Relaxed point defects in BaSe2S (P-421m)

Each is one defect in a periodic cell, named by the atoms that it adds and removes. Nearby atoms may have rearranged, and its site needn't be the most stable one. Unless it was free, the lattice is the bulk crystal's, which may come from another functional.

One interstitial S atom (Ba12S13Se24, charge +1, atomic moments summing to 0.7 μB), loosely relaxed in r2SCAN+rVV10:
49
Lattice="7.1397 7.1397 0 -7.1397 7.1397 0 0 0 12.9017" pbc="T T T"
S 0.864 2.713 0.079
S -0.014 10.665 0.862
S -0.354 3.709 1.36
Se -4.923 8.46 2.039
Se -1.398 9.389 2.05
Se 1.303 11.992 2.098
Se -1.552 2.052 2.202
Se 2.171 8.566 2.226
Se -2.265 5.824 2.283
Se 1.465 5.162 2.373
Se 4.959 5.859 2.355
S 3.098 6.773 3.149
S -3.591 7.178 3.479
Ba -3.604 10.574 4.345
Ba -3.578 3.624 4.376
Ba -6.99 7.187 4.358
Ba -0.163 7.244 4.393
S 0.004 3.564 5.136
S -0.014 10.736 5.222
Se 1.316 4.933 6.321
Se -1.313 2.228 6.357
Se 1.336 12.055 6.42
Se 4.893 5.85 6.47
Se 2.234 8.486 6.493
Se -1.36 9.447 6.456
Se -2.225 5.808 6.584
Se -4.877 8.485 6.618
S 3.576 7.167 7.698
S -3.549 7.127 7.806
Ba 0 0.003 8.596
Ba 3.557 3.661 8.586
Ba -0.005 7.222 8.59
Ba 3.577 10.693 8.575
S 0.052 3.572 9.444
S 0.008 10.729 9.446
Se -1.309 2.281 10.646
Se 1.326 5.008 10.579
Se 1.37 12.045 10.639
Se 4.896 5.88 10.74
Se -1.351 9.431 10.656
Se -2.19 5.784 10.837
Se -4.805 8.451 10.82
Se 2.231 8.512 10.853
S 3.589 7.172 12.015
S -3.523 7.096 12.062
Ba -3.565 3.603 12.88
Ba 3.715 3.757 12.881
Ba -0.035 7.199 12.898
Ba -0.012 14.071 12.873

One interstitial S atom (Ba12S13Se24, charge -1, atomic moments summing to 0.6 μB), loosely relaxed in r2SCAN+rVV10:
49
Lattice="7.1397 7.1397 0 -7.1397 7.1397 0 0 0 12.9017" pbc="T T T"
Ba 3.773 3.802 0.008
Ba 0.047 14.033 0.012
S 0.075 10.649 0.906
S -0.313 3.869 1.161
Se -1.312 2.13 2.113
Se -4.726 8.361 2.096
Se -1.359 9.369 2.058
Se 1.402 11.961 2.136
Se 1.324 4.961 2.173
Se 2.208 8.411 2.176
Se 4.966 5.849 2.381
Se -2.23 5.722 2.494
S 3.497 7.146 3.485
S -3.581 7.14 3.661
Ba -6.929 7.179 4.295
Ba -0.052 7.202 4.337
Ba 3.575 10.533 4.318
Ba -3.608 10.653 4.274
S 0.016 3.524 5.137
S -0.015 10.688 5.156
Se 1.314 4.925 6.309
Se 1.362 11.994 6.342
Se -1.285 2.173 6.356
Se -1.382 9.421 6.391
Se -2.264 5.749 6.544
Se 4.938 5.845 6.468
Se 2.18 8.429 6.559
Se -4.866 8.516 6.603
S 3.582 7.118 7.711
S -3.56 7.102 7.765
Ba 3.51 3.716 8.576
Ba -7.058 7.119 8.586
Ba -0.137 7.177 8.601
Ba 3.564 10.633 8.581
S -0.052 3.658 9.358
S 0.013 10.692 9.447
Se -1.342 2.195 10.488
Se 1.285 5.047 10.534
Se -1.422 9.421 10.631
Se 1.379 12.001 10.65
Se 4.933 5.904 10.736
Se -4.821 8.542 10.71
Se -2.227 5.676 10.774
Se 2.171 8.458 10.891
S 3.595 7.155 12.025
S -3.375 6.727 12.337
S 1.26 2.378 12.388
Ba -3.498 3.522 12.889
Ba -0.183 7.071 12.895

Ba in place of one Se atom (Ba13S12Se23, charge +2), loosely relaxed in r2SCAN+rVV10:
48
Lattice="7.1397 7.1397 0 -7.1397 7.1397 0 0 0 12.9017" pbc="T T T"
S -0.122 3.397 0.45
S 0.094 10.773 0.772
Se -1.267 9.481 2.01
Se 1.397 12.098 1.992
Se -1.289 2.265 2.066
Se 2.065 8.263 2.222
Se -4.812 8.594 2.241
Se 4.63 5.611 2.273
Se -2.109 5.901 2.253
Ba 1.212 4.796 2.682
S 3.446 7.059 3.501
S -3.462 7.245 3.477
Ba 7.11 7.155 4.241
Ba 3.603 10.669 4.234
Ba -0.177 7.555 4.54
Ba -3.186 10.477 4.554
S -0.073 3.45 5.154
S -0.044 10.669 5.353
Se 1.353 4.923 6.1
Se 1.394 12.097 6.253
Se -1.379 2.181 6.4
Se -2.24 5.812 6.496
Se 4.898 5.812 6.51
Se -4.909 8.448 6.536
Se 2.246 8.474 6.555
Se -1.242 9.457 6.824
S -3.543 7.141 7.742
S 3.585 7.135 7.739
Ba 3.386 3.706 8.618
Ba 0.107 6.94 8.623
Ba 3.487 10.781 8.577
Ba 0.036 14.165 8.587
S 0.127 10.814 9.429
S 0.04 3.599 9.484
Se -1.404 2.169 10.388
Se -1.315 9.403 10.423
Se -4.912 8.459 10.726
Se -2.244 5.793 10.778
Se 4.892 5.815 10.835
Se 2.246 8.456 10.789
Se 1.364 12.064 10.782
Se 1.27 4.85 10.915
S -3.581 7.147 11.949
S 3.497 7.084 12.034
Ba -0.174 7.346 12.7
Ba -3.4 10.526 12.692
Ba -0.06 0.09 12.848
Ba 3.669 10.608 12.844

Ba in place of one Se atom (Ba13S12Se23, charge +1, atomic moments summing to 0.6 μB), loosely relaxed in r2SCAN+rVV10:
48
Lattice="7.1397 7.1397 0 -7.1397 7.1397 0 0 0 12.9017" pbc="T T T"
S -0.184 3.314 0.43
S 0.115 10.793 0.791
Se -1.337 2.188 2.04
Se -1.278 9.492 2.003
Se 1.433 12.128 2.007
Se 2.077 8.313 2.227
Se -4.963 8.814 2.239
Se 4.631 5.62 2.303
Se -1.854 5.751 2.258
Ba 1.169 4.751 2.675
S -3.441 7.308 3.281
S 3.423 7.07 3.509
Ba -3.467 3.619 4.212
Ba -7.067 7.204 4.227
Ba -0.219 7.54 4.492
Ba -3.22 10.415 4.527
S -0.088 3.42 5.187
S -0.056 10.664 5.352
Se 1.336 4.908 6.111
Se 1.395 12.084 6.253
Se -1.398 2.15 6.424
Se -2.231 5.808 6.55
Se 4.889 5.801 6.477
Se 2.234 8.473 6.54
Se -4.918 8.454 6.617
Se -1.258 9.446 6.811
S 3.583 7.129 7.712
S -3.545 7.127 7.797
Ba 3.402 3.721 8.621
Ba 0.109 6.963 8.626
Ba 3.484 10.768 8.577
Ba 0.013 14.141 8.588
S 0.119 10.803 9.432
S 0.03 3.593 9.474
Se -1.411 2.156 10.373
Se -1.32 9.406 10.45
Se -4.912 8.457 10.71
Se -2.243 5.8 10.776
Se 2.246 8.463 10.809
Se 1.371 12.065 10.763
Se 1.261 4.853 10.899
Se 4.895 5.815 10.861
S -3.583 7.153 11.949
S 3.496 7.09 12.053
Ba -0.181 7.327 12.738
Ba -3.435 10.526 12.716
Ba -0.015 0.087 12.862
Ba -3.442 3.506 12.862

Ba in place of one S atom (Ba13S11Se24, charge +2), loosely relaxed in r2SCAN+rVV10:
48
Lattice="7.1397 7.1397 0 -7.1397 7.1397 0 0 0 12.9017" pbc="T T T"
Ba -3.209 10.747 0.035
Ba -0.317 13.904 0.018
Ba 0.167 3.303 0.203
S 0.087 10.697 0.96
Se -2.057 2.081 1.969
Se 1.467 5.341 2.01
Se -5.037 8.541 2.043
Se 2.914 7.907 2.131
Se -1.184 9.281 2.129
Se -2.178 5.937 2.201
Se 1.375 12.092 2.167
Se 5.152 5.462 2.639
S -3.725 7.166 3.266
S 3.839 6.796 3.835
Ba 3.406 3.431 4.322
Ba -0.026 0.136 4.353
Ba -3.587 3.681 4.354
Ba 0.098 7.111 4.374
S -0.027 3.619 5.189
S 0.055 10.663 5.162
Se -1.328 9.361 6.337
Se -1.388 2.308 6.381
Se 1.341 4.878 6.431
Se 1.274 12.107 6.359
Se 4.878 5.743 6.523
Se -2.217 5.881 6.496
Se 2.296 8.511 6.475
Se -4.962 8.438 6.568
S -3.568 7.145 7.739
S 3.572 7.129 7.703
Ba -3.626 3.739 8.519
Ba 0.054 7.201 8.542
Ba 7.028 7.208 8.555
Ba -3.597 10.594 8.568
S -0.022 10.756 9.343
S -0.03 3.611 9.378
Se -1.47 2.322 10.571
Se 1.339 4.931 10.635
Se 4.844 5.746 10.62
Se -1.294 9.404 10.585
Se 1.245 12.152 10.554
Se 2.309 8.57 10.736
Se -2.203 5.946 10.951
Se -5.002 8.487 11.05
S 3.526 7.052 11.846
S -3.565 7.204 12.229
Ba -3.848 3.855 12.768
Ba 0.112 7.389 12.803

Ba in place of one S atom (Ba13S11Se24, charge -2), loosely relaxed in r2SCAN+rVV10:
48
Lattice="7.1397 7.1397 0 -7.1397 7.1397 0 0 0 12.9017" pbc="T T T"
Ba 0.168 7.339 0.101
Ba 3.433 10.582 0.099
Ba -3.421 10.835 0.084
Ba -0.18 14.091 0.107
S 0.021 10.738 0.982
Se -1.377 2.139 2.011
Se 1.323 4.981 2.028
Se -2.052 5.783 2.186
Se -5.006 8.539 2.164
Se -1.336 9.392 2.155
Se 1.387 12.087 2.201
Se 4.853 5.773 2.421
Se 2.268 8.509 2.41
S -3.661 7.036 3.237
S 3.555 7.142 3.616
Ba -0.085 0.114 4.288
Ba -3.377 3.558 4.274
Ba 3.385 3.573 4.283
Ba 0.088 7.058 4.308
S 0.002 10.705 5.127
S 0.003 3.569 5.188
Se -1.359 9.383 6.319
Se 1.353 12.037 6.319
Se -1.326 2.229 6.407
Se 1.33 4.914 6.41
Se 4.897 5.768 6.511
Se 2.249 8.527 6.521
Se -2.201 5.821 6.594
Se -4.926 8.441 6.573
S 3.562 7.13 7.685
S -3.573 7.132 7.778
Ba -3.493 3.574 8.637
Ba 3.49 3.561 8.623
Ba 7.099 7.139 8.637
Ba 0.044 7.153 8.631
S 0.021 10.717 9.458
S 0.101 3.512 9.66
Se -1.668 1.868 10.487
Se 1.67 5.264 10.485
Se -1.333 9.399 10.668
Se 1.352 12.04 10.688
Se 4.9 5.764 10.886
Se 2.257 8.503 10.886
Se -2.207 5.828 10.993
Se -4.97 8.521 10.962
S 3.567 7.12 12.1
S -3.587 7.151 12.223
Ba -0.009 3.569 12.54

Ba in place of one S atom (Ba13S11Se24, charge -4), loosely relaxed in r2SCAN+rVV10:
48
Lattice="7.1397 7.1397 0 -7.1397 7.1397 0 0 0 12.9017" pbc="T T T"
Ba 0.063 7.304 0.093
Ba 3.414 10.64 0.088
Ba -3.402 10.755 0.074
Ba -0.022 14.096 0.122
S 0.044 10.739 1.029
Se -1.425 2.14 2.028
Se 1.405 4.974 2.037
Se -1.404 9.302 2.148
Se -2.073 5.687 2.181
Se -4.994 8.617 2.195
Se 1.446 12.134 2.24
Se 4.91 5.792 2.412
Se 2.234 8.476 2.423
S -3.647 7.055 3.273
S 3.573 7.131 3.611
Ba -0.019 0.15 4.274
Ba -3.418 3.557 4.264
Ba 3.454 3.589 4.266
Ba 0.009 7.005 4.277
S 0.016 10.707 5.141
S 0.009 3.57 5.166
Se -1.355 9.358 6.314
Se 1.349 12.071 6.343
Se -1.34 2.236 6.393
Se 1.345 4.915 6.392
Se 4.935 5.794 6.536
Se -4.929 8.499 6.548
Se 2.211 8.502 6.518
Se -2.21 5.781 6.588
S 3.532 7.117 7.688
S -3.591 7.141 7.768
Ba 3.507 3.548 8.63
Ba -3.528 3.6 8.639
Ba 0.02 0.068 8.671
Ba -0.027 7.076 8.657
S 0.025 10.734 9.451
S 0.006 3.599 9.637
Se -1.698 1.906 10.444
Se 1.69 5.254 10.459
Se -1.36 9.366 10.634
Se 1.371 12.087 10.679
Se 4.924 5.804 10.939
Se 2.201 8.51 10.892
Se -2.059 5.631 11.001
Se -5.065 8.64 10.962
S 3.543 7.166 12.113
S -3.597 7.113 12.156
Ba 0.018 3.535 12.562

Ba in place of one S atom (Ba13S11Se24, charge -1, atomic moments summing to 0.6 μB), loosely relaxed in r2SCAN+rVV10:
48
Lattice="7.1397 7.1397 0 -7.1397 7.1397 0 0 0 12.9017" pbc="T T T"
Ba 0.157 7.358 0.111
Ba 3.408 10.591 0.107
Ba -3.372 10.839 0.1
Ba -0.178 14.046 0.126
S 0.024 10.734 1.004
Se -1.408 2.12 2.022
Se 1.351 5.003 2.032
Se -2.068 5.785 2.187
Se -4.996 8.538 2.163
Se -1.333 9.391 2.177
Se 1.389 12.089 2.225
Se 4.852 5.779 2.425
Se 2.266 8.503 2.408
S -3.667 7.033 3.242
S 3.551 7.143 3.62
Ba -0.093 0.116 4.296
Ba -3.381 3.546 4.28
Ba 3.386 3.58 4.287
Ba 0.09 7.057 4.31
S 0.004 10.708 5.12
S 0.005 3.57 5.212
Se -1.358 9.385 6.308
Se 1.352 12.042 6.309
Se -1.319 2.241 6.44
Se 1.329 4.912 6.433
Se 4.892 5.774 6.531
Se 2.253 8.521 6.54
Se -2.207 5.827 6.563
Se -4.924 8.443 6.556
S 3.564 7.134 7.716
S -3.571 7.133 7.756
Ba -3.543 3.633 8.598
Ba -0.007 7.188 8.594
Ba -3.609 10.662 8.593
Ba 0 14.245 8.604
S 0.064 3.558 9.541
S 0.014 10.722 9.466
Se -1.598 1.982 10.502
Se 1.566 5.18 10.502
Se -1.334 9.399 10.675
Se 1.346 12.045 10.694
Se 4.894 5.778 10.811
Se 2.246 8.501 10.815
Se -2.201 5.818 11.013
Se -4.925 8.475 10.994
S 3.559 7.124 12.013
S -3.568 7.137 12.258
Ba 0.049 3.502 12.669

Ba in place of one S atom (Ba13S11Se24, charge -3, atomic moments summing to 0.6 μB), loosely relaxed in r2SCAN+rVV10:
48
Lattice="7.1397 7.1397 0 -7.1397 7.1397 0 0 0 12.9017" pbc="T T T"
Ba 0.094 7.28 0.071
Ba 3.444 10.638 0.075
Ba -3.428 10.787 0.065
Ba -0.089 14.13 0.088
S 0.032 10.737 0.989
Se -1.386 2.17 2.014
Se 1.354 4.938 2.03
Se -2.084 5.731 2.214
Se -4.982 8.584 2.211
Se -1.327 9.384 2.159
Se 1.387 12.096 2.219
Se 4.887 5.794 2.399
Se 2.241 8.479 2.395
S -3.656 7.039 3.278
S 3.559 7.135 3.598
Ba -0.069 0.149 4.284
Ba -3.414 3.524 4.275
Ba 3.438 3.609 4.29
Ba 0.063 7.016 4.299
S 0.001 10.696 5.132
S 0.005 3.568 5.192
Se -1.349 9.364 6.326
Se 1.338 12.05 6.317
Se -1.339 2.234 6.411
Se 1.346 4.912 6.409
Se 4.922 5.785 6.537
Se 2.222 8.504 6.534
Se -2.229 5.814 6.567
Se -4.912 8.461 6.565
S 3.549 7.122 7.699
S -3.574 7.133 7.775
Ba -3.508 3.608 8.649
Ba 0.011 0.056 8.665
Ba 3.488 3.543 8.65
Ba -0.017 7.081 8.659
S 0.017 10.723 9.469
S 0.011 3.609 9.594
Se -1.688 1.895 10.431
Se 1.686 5.262 10.462
Se -1.339 9.384 10.672
Se 1.355 12.068 10.694
Se 4.913 5.795 10.917
Se 2.226 8.511 10.905
Se -2.025 5.613 11.011
Se -5.088 8.657 11.004
S -3.566 7.114 12.127
S 3.556 7.15 12.121
Ba 0.015 3.539 12.506

Se in place of one Ba atom (Ba11S12Se25, charge +2), loosely relaxed in r2SCAN+rVV10:
48
Lattice="7.1397 7.1397 0 -7.1397 7.1397 0 0 0 12.9017" pbc="T T T"
Ba -3.815 3.853 0.035
Ba 0.015 7.064 0.045
Ba -3.479 10.405 0.006
S 0.226 3.754 0.783
S -0.081 10.714 0.954
Se -1.289 2.504 1.863
Se 4.95 5.954 1.978
Se 1.086 12.26 2.005
Se 1.595 4.882 2.089
Se 2.314 8.583 2.207
Se -1.248 9.266 2.181
Se -2.168 5.793 2.323
Se -4.896 8.301 2.259
S 3.692 7.21 3.288
S -3.507 7.137 3.527
Ba -0.12 0.156 4.279
Ba -3.722 3.726 4.344
Ba -3.438 10.603 4.336
Ba 0.163 7.051 4.351
S 0.004 3.574 5.134
S 0.009 10.733 5.192
Se -1.449 2.353 6.318
Se 1.425 4.778 6.375
Se -1.203 9.296 6.394
Se 1.227 12.177 6.397
Se -2.184 5.842 6.547
Se -4.907 8.443 6.529
Se 4.896 5.798 6.558
Se 2.294 8.487 6.57
S -3.561 7.132 7.744
S 3.609 7.143 7.774
Ba -0.133 0.186 8.622
Ba -3.702 3.74 8.575
Ba 0.155 6.976 8.602
Ba -3.449 10.557 8.582
S 0.012 10.604 9.507
S 0.119 3.225 9.747
Se -1.304 9.188 10.61
Se 1.579 4.904 10.75
Se -2.192 5.734 10.817
Se -4.929 8.377 10.809
Se 2.289 8.509 10.82
Se 0.84 12.174 10.828
Se -1.512 2.296 10.962
Se 5.305 5.883 11.169
S 3.107 6.661 11.71
S -3.567 7.058 11.993
Se 5.875 7.807 12.863

Se in place of one Ba atom (Ba11S12Se25, charge +4), loosely relaxed in r2SCAN+rVV10:
48
Lattice="7.1397 7.1397 0 -7.1397 7.1397 0 0 0 12.9017" pbc="T T T"
Ba -0.036 7.122 0.012
Se -6.992 7.158 0.611
S 0.169 3.778 0.655
S -0.129 10.491 0.735
Se -1.044 2.174 1.566
Se 1.144 11.97 1.776
Se 1.436 4.924 2.065
Se 4.986 6.044 2.147
Se -4.873 8.25 2.092
Se -1.459 9.326 2.075
Se -2.233 5.606 2.204
Se 2.194 8.519 2.209
S -3.645 6.909 3.345
S 3.611 7.263 3.391
Ba 3.644 3.701 4.303
Ba -0.071 7.095 4.29
Ba 0.011 0.075 4.352
Ba 3.467 10.663 4.365
S -0.024 10.717 5.11
S 0.009 3.559 5.153
Se 1.33 4.928 6.302
Se -1.362 9.357 6.262
Se -1.347 2.295 6.384
Se 1.28 12.016 6.368
Se 4.978 5.873 6.51
Se 2.199 8.401 6.545
Se -4.873 8.554 6.462
Se -2.321 5.79 6.562
S -3.645 7.178 7.707
S 3.621 7.151 7.728
Ba 3.644 3.648 8.443
Ba -0.096 7.148 8.535
Ba -7.058 7.181 8.575
Ba 3.495 10.657 8.557
S 0.173 3.774 9.399
S -0.162 10.502 9.41
Se -1.065 2.462 10.638
Se 1.53 5.072 10.583
Se -1.548 9.25 10.635
Se 1.044 11.851 10.664
Se -2.405 5.81 10.781
Se 2.325 8.359 10.802
Se 5.518 6.336 11.439
Se -5.415 8.04 11.506
S -3.488 7.101 12.205
S 3.584 7.219 12.218
Ba 3.518 10.663 12.804
Ba 3.647 3.697 12.87

Se in place of one Ba atom (Ba11S12Se25, charge -2), loosely relaxed in r2SCAN+rVV10:
48
Lattice="7.1397 7.1397 0 -7.1397 7.1397 0 0 0 12.9017" pbc="T T T"
Ba 0.154 7.223 0.002
S -0.038 3.966 0.611
S -0.081 10.557 0.81
Se -0.27 0.517 1.07
Se -1.247 2.518 1.786
Se 1.148 12.211 1.827
Se 1.565 4.851 1.923
Se -1.363 9.275 2.126
Se -2.014 5.771 2.168
Se -5.154 7.891 2.206
Se 2.3 8.649 2.269
Se 4.513 5.584 2.523
S -3.113 7.038 3.64
S 3.542 7.292 3.569
Ba -3.811 10.223 4.237
Ba -3.614 3.883 4.293
Ba 6.882 6.973 4.258
Ba 0.128 7.133 4.261
S 0.016 3.564 5.105
S 0.009 10.738 5.154
Se -1.382 2.262 6.27
Se 1.398 4.851 6.307
Se -1.328 9.362 6.312
Se 1.271 12.111 6.398
Se 2.268 8.594 6.536
Se 4.778 5.766 6.603
Se -5.003 8.307 6.63
Se -2.105 5.812 6.688
S -3.531 7.095 7.836
S 3.53 7.211 7.772
Ba -3.566 3.678 8.639
Ba 0.15 7.163 8.593
Ba -3.587 10.566 8.598
Ba 6.943 7.157 8.78
S 0.026 10.684 9.385
S -0.054 3.611 9.453
Se 1.425 4.896 10.588
Se -1.309 9.314 10.561
Se 1.235 12.089 10.624
Se -1.37 2.336 10.725
Se -2.129 5.909 10.801
Se -4.969 8.394 10.819
Se 2.262 8.546 10.812
Se 4.811 5.77 10.955
S -3.584 7.123 12.01
S 3.598 7.259 12.078
Ba -3.704 3.806 12.79
Ba -3.556 10.462 12.848

Se in place of one Ba atom (Ba11S12Se25, charge -4), relaxed in r2SCAN+rVV10:
48
Lattice="7.1397 7.1397 0 -7.1397 7.1397 0 0 0 12.9017" pbc="T T T"
Se 0.038 14.024 0.001
Ba -3.585 3.587 0.055
S 0.165 3.674 0.796
S 0.236 10.497 1.032
Se 5.39 6.069 1.386
Se -1.202 2.31 1.913
Se 1.511 5.007 2.017
Se -1.303 9.296 2.135
Se -2.189 5.748 2.308
Se 2.348 8.369 2.283
Se -4.735 8.569 2.431
Se 1.456 11.806 2.359
S -3.486 7.1 3.559
S 3.485 7.097 3.755
Ba 7.016 7.102 4.012
Ba 3.721 3.895 4.174
Ba 0.127 7.118 4.284
Ba 3.654 10.492 4.32
S -0.1 10.601 5.038
S -0.003 3.516 5.211
Se -1.528 9.27 6.126
Se 1.187 12.013 6.256
Se -1.289 2.15 6.442
Se 1.359 4.872 6.378
Se -2.264 5.712 6.564
Se 4.919 5.895 6.623
Se -4.992 8.339 6.601
Se 2.14 8.551 6.603
S -3.624 7.023 7.781
S 3.446 7.181 7.778
Ba -3.501 10.617 8.547
Ba -0.123 7.248 8.581
Ba 3.337 10.776 8.635
S -0.096 10.526 9.015
Ba 0.033 14.044 8.968
S -0.112 3.675 9.327
Se -1.418 2.334 10.548
Se 1.317 4.946 10.512
Se 4.623 5.857 10.628
Se -1.278 9.446 10.6
Se 2.076 8.62 10.757
Se -2.268 5.861 10.889
Se -4.847 8.581 10.863
Se 0.918 12.302 11.542
S 3.468 7.26 11.916
S -3.453 7.344 12.077
Ba -3.378 10.746 12.83
Ba 0.073 7.155 12.894

Se in place of one Ba atom (Ba11S12Se25, charge +1, atomic moments summing to 0.6 μB), loosely relaxed in r2SCAN+rVV10:
48
Lattice="7.1397 7.1397 0 -7.1397 7.1397 0 0 0 12.9017" pbc="T T T"
Ba -3.739 3.775 0.036
Ba -0.043 7.071 0.039
Ba -3.526 10.482 0.009
S 0.221 3.735 0.808
S -0.032 10.709 0.924
Se -1.229 2.431 1.926
Se 4.984 5.955 2.033
Se 1.156 12.2 2.015
Se 1.535 4.955 2.104
Se -4.884 8.352 2.237
Se 2.278 8.541 2.209
Se -1.283 9.333 2.151
Se -2.192 5.788 2.304
S 3.681 7.203 3.321
S -3.538 7.131 3.495
Ba -0.038 0.091 4.29
Ba -3.475 10.693 4.345
Ba 3.467 10.792 4.35
Ba 0.08 7.088 4.353
S 0.018 3.573 5.155
S 0.012 10.722 5.183
Se -1.423 2.297 6.293
Se 1.385 4.839 6.398
Se -1.268 9.32 6.362
Se 1.272 12.12 6.401
Se -4.891 8.468 6.525
Se -2.223 5.805 6.562
Se 4.93 5.806 6.576
Se 2.275 8.468 6.568
S -3.578 7.132 7.752
S 3.597 7.126 7.779
Ba -0.058 0.17 8.644
Ba 0.058 7.068 8.607
Ba -3.476 10.592 8.596
Ba 3.447 10.805 8.594
S 0.001 10.578 9.433
S 0.029 3.306 9.66
Se -1.316 9.247 10.646
Se 1.559 4.934 10.721
Se 0.975 12.105 10.726
Se -2.208 5.755 10.814
Se -4.901 8.396 10.848
Se 2.283 8.467 10.833
Se -1.488 2.299 10.974
Se 5.296 5.907 11.176
S 3.13 6.614 11.696
S -3.575 7.061 12.034
Se 5.925 7.83 12.846

Se in place of one Ba atom (Ba11S12Se25, charge +3, atomic moments summing to 0.6 μB), relaxed in r2SCAN+rVV10:
48
Lattice="7.1397 7.1397 0 -7.1397 7.1397 0 0 0 12.9017" pbc="T T T"
Se -6.997 7.161 0.554
S 0.156 3.775 0.654
S -0.126 10.487 0.723
Se -1.052 2.161 1.56
Se 1.139 11.984 1.751
Se 1.425 4.919 2.066
Se -4.879 8.25 2.104
Se -1.451 9.317 2.07
Se -2.223 5.609 2.207
Se 4.97 6.048 2.163
Se 2.184 8.532 2.228
S -3.633 6.91 3.353
S 3.588 7.262 3.413
Ba 3.635 3.677 4.301
Ba -0.056 7.087 4.299
Ba 0.011 0.073 4.352
Ba 3.478 10.669 4.371
S 0.006 3.566 5.138
S -0.018 10.725 5.111
Se 1.339 4.932 6.295
Se -1.349 9.354 6.264
Se -1.344 2.287 6.374
Se 1.288 12.037 6.363
Se 4.967 5.867 6.507
Se -4.89 8.544 6.47
Se -2.311 5.795 6.566
Se 2.2 8.424 6.555
S 3.612 7.15 7.732
S -3.635 7.184 7.716
Ba 3.634 3.64 8.442
Ba -0.074 7.14 8.56
Ba -7.073 7.18 8.591
Ba 3.505 10.67 8.568
S 0.171 3.753 9.389
S -0.151 10.515 9.409
Se -1.053 2.418 10.642
Se 1.534 5.042 10.591
Se -1.548 9.267 10.64
Se 1.035 11.893 10.669
Se -2.401 5.799 10.789
Se 2.328 8.389 10.789
Se 5.504 6.263 11.452
Se -5.404 8.1 11.499
S -3.485 7.119 12.199
S 3.568 7.212 12.213
Ba 3.522 10.656 12.783
Ba 3.646 3.694 12.874
Ba -0.021 7.125 12.895

Se in place of one Ba atom (Ba11S12Se25, charge -1, atomic moments summing to 0.6 μB), loosely relaxed in r2SCAN+rVV10:
48
Lattice="7.1397 7.1397 0 -7.1397 7.1397 0 0 0 12.9017" pbc="T T T"
S 0.024 3.856 0.695
S -0.094 10.595 0.778
Se -0.181 0.419 0.956
Se -1.264 2.391 1.755
Se 1.101 12.244 1.763
Se 1.484 4.884 2.021
Se -1.356 9.313 2.106
Se -2.046 5.754 2.206
Se -5.05 7.914 2.194
Se 2.29 8.67 2.272
Se 4.597 5.709 2.394
S 3.506 7.26 3.53
S -3.171 7.059 3.622
Ba -3.606 3.844 4.339
Ba 6.932 7.03 4.315
Ba 0.105 7.153 4.295
Ba -3.72 10.357 4.287
S 0.009 3.551 5.107
S 0.003 10.748 5.16
Se -1.387 2.266 6.293
Se 1.373 4.853 6.312
Se -1.317 9.367 6.33
Se 1.273 12.119 6.397
Se 2.27 8.574 6.531
Se 4.792 5.763 6.567
Se -4.982 8.339 6.6
Se -2.12 5.821 6.661
S -3.54 7.107 7.817
S 3.529 7.179 7.755
Ba -3.568 3.672 8.64
Ba 0.132 7.16 8.598
Ba -3.581 10.599 8.614
Ba 6.948 7.15 8.784
S 0.012 10.676 9.404
S -0.056 3.588 9.481
Se 1.398 4.89 10.615
Se -1.323 9.314 10.587
Se 1.232 12.08 10.633
Se -1.366 2.318 10.761
Se -2.132 5.885 10.808
Se -4.946 8.386 10.795
Se 2.253 8.537 10.809
Se 4.81 5.77 10.973
S -3.582 7.114 12.007
S 3.559 7.238 12.088
Ba -3.703 3.79 12.77
Ba -3.604 10.485 12.848
Ba 0.133 7.203 12.881

Se in place of one Ba atom (Ba11S12Se25, charge -3, atomic moments summing to 0.6 μB), loosely relaxed in r2SCAN+rVV10:
48
Lattice="7.1397 7.1397 0 -7.1397 7.1397 0 0 0 12.9017" pbc="T T T"
Ba 0.064 7.16 0
Ba -3.565 3.602 0.054
S 0.166 3.717 0.789
S 0.196 10.5 1.067
Se 5.443 6.122 1.357
Se -1.177 2.301 1.885
Se 1.517 5.007 2.049
Se -1.343 9.309 2.161
Se -2.162 5.766 2.295
Se -4.825 8.449 2.294
Se 2.37 8.366 2.263
Se 1.457 11.815 2.352
S -3.513 7.105 3.498
S 3.489 7.023 3.689
Ba 7.004 7.076 4.082
Ba 3.555 3.703 4.263
Ba 0.149 7.151 4.29
Ba 3.694 10.497 4.291
S -0.085 10.645 5.053
S 0.002 3.52 5.241
Se -1.473 9.307 6.19
Se 1.252 12.014 6.26
Se 1.323 4.889 6.432
Se -1.292 2.139 6.452
Se -2.25 5.753 6.527
Se -4.974 8.38 6.54
Se 4.888 5.85 6.598
Se 2.162 8.561 6.588
S -3.61 7.064 7.736
S 3.464 7.176 7.758
Ba -0.11 7.257 8.59
Ba -3.515 10.621 8.581
Ba 3.455 10.747 8.616
Ba 0.024 14.126 8.849
S -0.073 10.59 9.162
S -0.089 3.618 9.374
Se 1.313 4.943 10.527
Se -1.377 2.29 10.628
Se 4.625 5.878 10.63
Se -1.315 9.435 10.645
Se 2.072 8.661 10.754
Se -2.279 5.843 10.859
Se -4.849 8.552 10.857
Se 0.865 12.344 11.528
S 3.45 7.284 11.9
S -3.464 7.304 12.069
Ba -3.438 10.737 12.852
Se 0.05 14.023 12.882
